Relaxed crystal structures

Y10Ge3Si3 (P-62m), relaxed in r2SCAN:
{"group": "P-62m", "cell": {"a": 8.475, "c": 6.421}, "sites": [["Y", "3f", 0.2433, 0, 0], ["Y", "3g", 0.7569, 0, 0.5], ["Y", "4h", "1/3", "2/3", 0.2523], ["Ge", "3f", 0.6064, 0, 0], ["Si", "3g", 0.3934, 0, 0.5]]}

Y3Ni2Ge3 (Cmcm), relaxed in r2SCAN:
{"group": "Cmcm", "cell": {"a": 4.186, "b": 10.305, "c": 14.079}, "sites": [["Y", "4c", 0, 0.132, 0.25], ["Y", "8f", 0, 0.4101, 0.1082], ["Ni", "8f", 0, 0.2997, 0.5995], ["Ge", "4c", 0, 0.8328, 0.25], ["Ge", "8f", 0, 0.1238, 0.0385]]}

Y2Mo3Ge4 (Pnma), relaxed in r2SCAN:
{"group": "Pnma", "cell": {"a": 6.896, "b": 13.11, "c": 7.056}, "sites": [["Y", "8d", 0.0087, 0.0927, 0.1698], ["Mo", "4c", 0.1667, 0.25, 0.5056], ["Mo", "8d", 0.1686, 0.6268, 0.3418], ["Ge", "4c", 0.0317, 0.25, 0.8656], ["Ge", "4c", 0.3109, 0.25, 0.1399], ["Ge", "8d", 0.1681, 0.0481, 0.5467]]}

Y2Mo3Ge4 (P21/c), relaxed in r2SCAN:
{"group": "P2_1/c", "cell": {"a": 6.967, "b": 7.035, "c": 6.886, "beta": 109.26}, "sites": [["Y", "4e", 0.3087, 0.3277, 0.9423], ["Mo", "2a", 0, 0, 0], ["Mo", "4e", 0.2503, 0.6578, 0.2525], ["Ge", "4e", 0.4079, 0.9525, 0.1406], ["Ge", "4e", 0.9944, 0.3636, 0.1313]]}

YAl2Ge2 (P-3m1), relaxed in r2SCAN:
{"group": "P-3m1", "cell": {"a": 4.238, "c": 6.656}, "sites": [["Y", "1a", 0, 0, 0], ["Al", "2d", "1/3", "2/3", 0.3566], ["Ge", "2d", "1/3", "2/3", 0.7398]]}
